Relaxed structures from a DFT study of an interstitial N2 molecule in amorphous In-Ga-Zn oxide (In:Ga:Zn = 1:2:1)

They can include metastable forms and reference structures, such as a clean host or a free molecule. Learned potentials proposed many of the starting structures, and made any amorphous part.

A periodic cell (Ga36In18N2O99Zn18), relaxed in r2SCAN:
173
Lattice="12.8322 0 0 0 12.8322 0 0 0 12.8322" pbc="T T T"
Zn 7.584 1.515 0.145
Ga 2.272 12.174 0.082
Zn 2.186 2.339 0.168
O 6.795 7.999 0.212
O 9.519 7.119 0.257
O 11.829 9.1 0.375
O 8.789 10.184 0.531
O 5.893 10.357 0.695
O 10.63 12.56 0.669
O 4.589 0.221 0.788
O 12.383 6.408 0.762
O 4.349 8.09 0.828
O 7.732 12.551 0.832
Ga 10.162 2.786 0.977
O 4.388 5.322 1.035
O 6.432 2.772 1.08
O 1.732 7.749 1.111
O 1.617 3.786 1.215
O 3.035 10.746 1.19
In 12.493 0.179 1.461
O 1.733 0.692 1.487
O 11.86 2.267 1.452
Ga 7.39 9.402 1.462
O 7.453 5.542 1.595
Ga 4.715 11.426 1.64
Ga 2.937 8.986 1.7
Ga 9.274 11.76 1.683
In 5.696 6.771 1.985
Zn 5.116 1.675 2.054
Ga 0.131 3.515 2.245
Zn 8.964 6.656 2.247
Ga 11.454 9.212 2.181
Ga 7.443 3.821 2.261
Zn 3.254 4.343 2.33
O 9.063 2.938 2.454
In 0.469 6.644 2.6
O 10.725 10.856 2.729
O 7.212 8.077 2.802
O 10.154 8.092 2.805
O 3.769 2.625 2.978
O 7.642 10.607 3.009
O 8.8 0.205 3.065
O 12.218 4.923 3.139
N 1.166 11.046 3.078
Zn 2.229 1.489 3.217
O 12.824 8.556 3.256
O 3.398 8.661 3.433
O 12.323 0.142 3.543
O 2.102 5.528 3.47
O 4.835 11.147 3.465
O 5.947 0.808 3.736
O 4.899 6.075 3.793
Ga 7.289 12.28 3.814
O 0.713 2.669 3.896
O 6.607 3.755 3.878
N 1.735 10.877 3.998
Ga 9.343 1.636 4.083
O 9.457 5.887 4.09
Ga 7.54 9.205 4.279
Ga 11.279 11.624 4.339
Zn 3.177 6.898 4.366
Zn 10.794 4.604 4.509
O 10.766 2.67 4.63
Ga 10.148 7.523 4.561
Ga 4.374 9.586 4.689
O 2.396 0.479 4.848
Ga 12.206 1.541 4.752
In 4.312 12.631 4.908
Ga 5.934 5.145 4.957
Ga 6.236 2.222 5.093
In 1.28 4.401 5.106
O 10.296 0.117 5.18
Zn 0.21 8.911 5.192
O 8.956 8.75 5.268
O 8.027 1.84 5.388
O 6.073 9.164 5.373
O 7.469 11.715 5.54
O 1.169 7.204 5.593
O 11.852 10.453 5.593
O 12.3 4.916 6.029
O 11.289 7.696 6.007
O 3.816 8.046 5.951
O 4.081 10.85 6.02
O 5.636 3.724 6.139
O 6.557 6.427 6.138
O 5.099 1.111 6.277
O 12.699 0.963 6.416
O 2.815 5.328 6.387
Ga 1.713 1.003 6.515
O 1.997 2.829 6.513
In 9.175 12.209 6.715
O 9.256 4.398 6.798
O 1.329 9.681 6.838
Ga 12.6 6.638 6.851
Ga 5.46 7.749 6.85
Zn 6.722 10.563 6.931
Zn 8.77 2.615 7.025
Zn 9.776 8.871 7.017
Ga 2.56 7.116 7.065
Zn 8.097 5.856 7.198
Ga 2.752 10.697 7.267
Zn 11.014 4.391 7.493
Ga 2.839 3.989 7.622
O 2.387 12.486 7.575
O 8.646 10.443 7.745
In 12.517 10.469 7.753
O 9.297 1.04 7.981
Ga 5.89 3.643 7.951
Ga 5.278 0.654 8.061
O 8.703 7.476 8.112
O 6.207 8.973 8.12
O 10.987 11.839 8.083
O 1.124 7.005 8.212
O 4.242 6.963 8.187
O 6.155 11.9 8.306
In 11.634 0.921 8.4
O 6.604 1.979 8.363
O 11.609 6.008 8.446
O 11.6 2.998 8.624
O 6.931 4.956 8.605
O 11.106 9.1 8.557
O 4.241 3.544 8.666
O 3.38 10.087 8.907
O 0.878 1.374 9.019
O 1.811 4.271 9.21
Ga 7.529 8.358 9.316
Zn 5.228 10.52 9.279
O 4.122 0.694 9.492
Ga 0.444 3.036 9.515
In 10.329 7.289 9.531
In 9.84 10.631 9.497
O 0.61 11.247 9.617
In 7.983 1.113 9.692
In 2.158 12.726 9.741
O 8.846 3.002 9.863
In 0.416 5.933 9.926
Ga 4.753 6.978 9.92
Ga 7.896 4.53 10.084
Zn 3.486 3.971 10.407
O 6.513 7.278 10.4
O 9.165 5.801 10.533
O 8.976 8.879 10.465
O 11.261 1.066 10.563
Ga 2.647 9.688 10.59
O 8.82 12.23 10.649
In 10.652 3.103 10.882
O 12.565 4.025 10.888
O 6.21 10.113 10.893
O 4.208 5.637 11.021
O 11.683 7.022 11.147
O 3.973 8.393 11.055
O 10.96 10.918 11.249
O 6.598 0.767 11.326
Ga 12.779 10.744 11.322
O 3.055 11.345 11.319
O 1.023 9.223 11.36
In 4.533 0.985 11.522
O 1.478 6.603 11.527
O 2.364 0.895 11.734
O 6.981 4.584 11.676
Ga 10.347 12.813 11.71
O 3.976 2.968 11.994
In 7.245 11.522 11.982
In 7.798 6.455 12.099
Ga 5.412 8.967 12.201
O 9.432 1.812 12.393
Zn 10.037 9.062 12.351
Ga 0.301 7.797 12.485
Zn 5.416 4.113 12.646
Ga 10.931 6.004 12.591
In 3.169 6.555 12.619
O 10.352 4.275 12.708
O 0.468 11.79 12.738

A periodic cell (Ga36In18N2O99Zn18), relaxed in HSE06:
173
Lattice="12.8322 0 0 0 12.8322 0 0 0 12.8322" pbc="T T T"
Zn 7.593 1.509 0.149
Ga 2.261 12.166 0.077
Zn 2.214 2.325 0.192
O 6.788 8.006 0.207
O 9.509 7.101 0.252
O 11.813 9.094 0.378
O 8.783 10.177 0.543
O 5.885 10.36 0.715
O 10.637 12.556 0.66
O 4.606 0.22 0.793
O 12.372 6.426 0.757
O 4.346 8.087 0.828
O 7.747 12.541 0.819
Ga 10.168 2.795 0.981
O 4.375 5.338 1.025
O 6.447 2.773 1.087
O 1.731 7.755 1.109
O 1.61 3.778 1.214
O 3.032 10.745 1.186
In 12.488 0.183 1.457
O 1.722 0.681 1.486
O 11.858 2.263 1.46
Ga 7.377 9.412 1.47
O 7.436 5.541 1.625
Ga 4.705 11.43 1.649
Ga 2.941 8.985 1.7
Ga 9.283 11.757 1.672
In 5.689 6.763 1.987
Zn 5.136 1.669 2.065
Ga 0.136 3.503 2.249
Zn 8.961 6.652 2.245
Ga 11.437 9.201 2.181
Ga 7.442 3.821 2.277
Zn 3.242 4.354 2.322
O 9.063 2.939 2.451
In 0.468 6.633 2.583
O 10.727 10.856 2.723
O 7.174 8.086 2.796
O 10.114 8.118 2.809
O 3.759 2.623 2.932
O 7.629 10.603 3.027
O 8.808 0.2 3.058
O 12.219 4.92 3.108
N 1.154 11.028 3.074
Zn 2.231 1.489 3.214
O 12.791 8.522 3.257
O 3.398 8.662 3.432
O 12.322 0.136 3.537
O 2.084 5.529 3.481
O 4.81 11.151 3.47
O 5.958 0.794 3.751
O 4.895 6.055 3.787
Ga 7.311 12.277 3.828
O 0.714 2.67 3.905
O 6.598 3.741 3.886
N 1.724 10.875 3.987
Ga 9.35 1.635 4.07
O 9.486 5.887 4.076
Ga 7.529 9.189 4.276
Ga 11.274 11.622 4.331
Zn 3.18 6.898 4.363
Zn 10.819 4.599 4.492
O 10.773 2.661 4.619
Ga 10.145 7.526 4.556
Ga 4.366 9.586 4.691
O 2.425 0.486 4.845
Ga 12.206 1.528 4.753
In 4.326 12.62 4.924
Ga 5.922 5.129 4.961
Ga 6.248 2.206 5.105
In 1.29 4.391 5.113
O 10.299 0.116 5.176
Zn 0.19 8.909 5.193
O 8.931 8.719 5.274
O 8.042 1.845 5.376
O 6.067 9.174 5.376
O 1.182 7.224 5.617
O 11.825 10.452 5.592
O 7.494 11.731 5.553
O 3.823 8.035 5.947
O 12.323 4.928 6.019
O 11.296 7.693 5.994
O 4.049 10.844 6.013
O 5.656 3.707 6.148
O 6.545 6.413 6.137
O 5.114 1.095 6.286
O 12.713 0.96 6.414
O 2.809 5.318 6.393
Ga 1.724 0.998 6.498
O 1.998 2.826 6.52
In 9.191 12.222 6.72
O 9.28 4.4 6.805
Ga 12.617 6.647 6.848
Ga 5.463 7.75 6.844
O 1.305 9.723 6.838
Zn 6.744 10.565 6.933
Zn 8.808 2.614 6.997
Zn 9.781 8.874 7.008
Ga 2.57 7.107 7.068
Zn 8.093 5.841 7.194
Ga 2.74 10.711 7.278
Zn 11.04 4.407 7.492
Ga 2.833 3.985 7.629
O 2.401 12.505 7.583
O 8.669 10.458 7.74
In 12.502 10.476 7.756
O 9.288 1.044 7.984
Ga 5.894 3.62 7.959
Ga 5.275 0.635 8.074
O 8.723 7.462 8.104
O 6.228 8.962 8.114
O 10.991 11.852 8.092
O 1.139 6.995 8.218
O 4.247 6.98 8.187
O 6.121 11.872 8.292
In 11.651 0.917 8.413
O 6.587 1.958 8.398
O 11.626 6.024 8.443
O 11.609 2.985 8.596
O 6.95 4.921 8.604
O 11.102 9.11 8.557
O 4.242 3.554 8.661
O 3.369 10.076 8.906
O 0.865 1.368 9.062
O 1.809 4.264 9.212
Ga 7.548 8.332 9.293
Zn 5.226 10.489 9.278
O 4.125 0.684 9.511
Ga 0.436 3.044 9.499
In 10.339 7.291 9.523
In 9.837 10.633 9.495
O 0.614 11.257 9.609
In 7.996 1.128 9.7
In 2.163 12.732 9.749
O 8.848 3.007 9.903
In 0.425 5.941 9.928
Ga 4.749 6.999 9.921
Ga 7.901 4.538 10.099
Zn 3.506 3.983 10.405
O 6.512 7.29 10.384
O 8.975 8.882 10.446
O 9.152 5.828 10.527
O 11.243 1.075 10.562
Ga 2.635 9.688 10.585
O 8.814 12.235 10.646
In 10.658 3.094 10.894
O 12.543 4.038 10.855
O 6.18 10.144 10.924
O 4.188 5.663 11.011
O 11.678 7.02 11.138
O 3.974 8.408 11.059
O 10.964 10.934 11.229
O 6.602 0.769 11.327
O 1.007 9.227 11.349
Ga 12.781 10.758 11.308
O 3.025 11.338 11.314
In 4.543 0.99 11.53
O 1.471 6.61 11.534
O 2.39 0.888 11.748
O 6.972 4.626 11.678
Ga 10.345 12.807 11.705
O 3.996 2.967 11.987
In 7.239 11.535 11.977
In 7.788 6.488 12.078
Ga 5.404 8.984 12.217
O 9.442 1.816 12.409
Zn 10.022 9.052 12.361
Ga 0.294 7.806 12.484
Ga 10.93 6.006 12.58
In 3.168 6.571 12.609
Zn 5.425 4.112 12.666
O 10.376 4.271 12.703
O 0.458 11.797 12.732

A periodic cell (Ga36In18O99Zn18), relaxed in r2SCAN:
171
Lattice="12.8322 0 0 0 12.8322 0 0 0 12.8322" pbc="T T T"
Ga 2.251 12.163 0.044
Zn 7.567 1.509 0.086
Zn 2.16 2.329 0.103
O 9.491 7.126 0.211
O 6.725 7.98 0.164
O 11.829 9.086 0.299
O 8.762 10.162 0.457
O 10.615 12.519 0.616
O 4.558 0.204 0.745
O 12.372 6.381 0.704
O 5.855 10.366 0.664
O 7.725 12.541 0.763
Ga 10.138 2.785 0.918
O 4.293 8.139 0.86
O 6.402 2.762 1.015
O 4.374 5.325 0.995
O 1.711 7.72 1.043
O 1.578 3.771 1.152
O 2.934 10.781 1.255
In 12.476 0.175 1.392
O 1.705 0.699 1.407
O 11.821 2.251 1.426
Ga 7.361 9.398 1.391
O 7.441 5.543 1.539
Ga 4.658 11.412 1.615
Ga 9.248 11.731 1.628
Ga 2.817 9.006 1.727
In 5.689 6.777 1.935
Zn 5.08 1.675 1.996
Ga 11.524 9.208 2.117
Ga 0.107 3.503 2.204
Ga 7.403 3.823 2.192
Zn 8.974 6.657 2.213
Zn 3.207 4.327 2.255
O 9.024 2.934 2.387
In 0.408 6.668 2.563
O 7.295 8.058 2.73
O 10.68 10.783 2.677
O 10.456 7.859 2.753
O 3.72 2.607 2.919
O 7.638 10.604 2.929
O 8.787 0.188 3.003
O 12.199 4.917 3.104
O 0.195 8.711 3.115
Zn 2.197 1.433 3.16
O 2.069 5.519 3.408
O 4.867 11.124 3.428
O 12.425 0.019 3.474
O 3.265 8.714 3.468
O 5.931 0.805 3.674
Ga 7.265 12.271 3.745
O 0.683 2.618 3.835
O 6.562 3.753 3.808
O 4.892 6.133 3.759
Ga 9.314 1.652 3.976
O 9.392 5.851 4.075
Ga 7.558 9.209 4.213
Zn 3.126 6.9 4.316
Ga 11.322 11.549 4.257
O 10.768 2.63 4.528
Zn 10.765 4.576 4.47
Ga 10.168 7.458 4.527
Ga 12.169 1.44 4.675
Ga 4.376 9.566 4.654
O 2.362 0.371 4.763
In 4.304 12.614 4.845
Ga 5.913 5.146 4.898
Ga 6.222 2.215 5.034
In 1.275 4.349 5.032
O 10.357 0.085 5.075
O 9.023 8.78 5.138
Zn 0.36 8.977 5.068
O 8.023 1.838 5.307
O 6.091 9.143 5.303
O 1.181 7.222 5.522
O 11.876 10.39 5.526
O 7.49 11.698 5.465
O 3.837 8.028 5.922
O 12.32 4.904 5.974
O 11.268 7.646 5.983
O 4.096 10.839 5.975
O 5.626 3.716 6.081
O 6.566 6.405 6.089
O 5.089 1.094 6.217
O 2.795 5.307 6.331
O 12.702 0.946 6.358
Ga 1.715 0.961 6.424
O 2.035 2.785 6.424
In 9.215 12.192 6.614
O 9.3 4.37 6.707
O 1.361 9.708 6.748
Ga 12.621 6.638 6.779
Ga 5.473 7.721 6.81
Zn 8.797 2.593 6.942
Zn 9.798 8.85 6.931
Zn 6.74 10.556 6.868
Ga 2.581 7.091 7.023
Zn 8.125 5.816 7.112
Ga 2.779 10.701 7.233
Zn 11.047 4.375 7.439
O 2.411 12.488 7.527
Ga 2.841 3.954 7.553
O 8.669 10.427 7.646
In 12.529 10.433 7.686
O 9.3 1.016 7.9
Ga 5.893 3.624 7.894
Ga 5.268 0.629 8.004
O 8.721 7.447 8.023
O 11.002 11.815 8.009
O 1.131 7.011 8.149
O 6.223 8.959 8.059
O 4.252 6.935 8.154
O 6.152 11.876 8.244
In 11.643 0.895 8.346
O 6.594 1.953 8.3
O 11.63 5.989 8.396
O 6.967 4.918 8.529
O 11.115 9.084 8.501
O 11.599 2.973 8.574
O 4.243 3.543 8.615
O 3.386 10.07 8.873
O 0.872 1.35 8.977
O 1.805 4.249 9.139
Ga 7.543 8.306 9.233
Zn 5.241 10.496 9.229
O 4.126 0.663 9.45
In 9.834 10.615 9.418
Ga 0.444 3.014 9.466
In 10.336 7.27 9.463
In 7.982 1.096 9.619
O 0.62 11.219 9.561
In 2.158 12.708 9.697
O 8.846 2.983 9.81
In 0.419 5.914 9.865
Ga 4.755 6.957 9.891
Ga 7.901 4.517 10.036
O 6.526 7.241 10.322
Zn 3.47 3.973 10.351
O 8.966 8.864 10.383
O 11.246 1.038 10.51
O 9.159 5.801 10.483
Ga 2.636 9.67 10.547
O 8.805 12.21 10.58
In 10.653 3.08 10.828
O 12.567 3.999 10.839
O 6.16 10.104 10.874
O 4.208 5.623 11.001
O 3.953 8.36 11.036
O 11.671 7.005 11.095
O 10.946 10.894 11.181
O 6.59 0.763 11.265
O 1.008 9.194 11.293
Ga 12.767 10.716 11.265
O 3.054 11.305 11.312
In 4.525 0.979 11.48
O 1.479 6.577 11.464
O 6.974 4.575 11.622
O 2.356 0.874 11.674
Ga 10.327 12.787 11.656
O 3.954 2.96 11.939
In 7.219 11.519 11.917
In 7.775 6.456 12.045
Ga 5.342 8.991 12.201
O 9.425 1.793 12.342
Zn 10.035 9.063 12.284
Ga 0.29 7.763 12.417
Ga 10.904 6.004 12.544
Zn 5.387 4.126 12.576
O 10.335 4.267 12.649
In 3.16 6.58 12.589
O 0.448 11.769 12.68
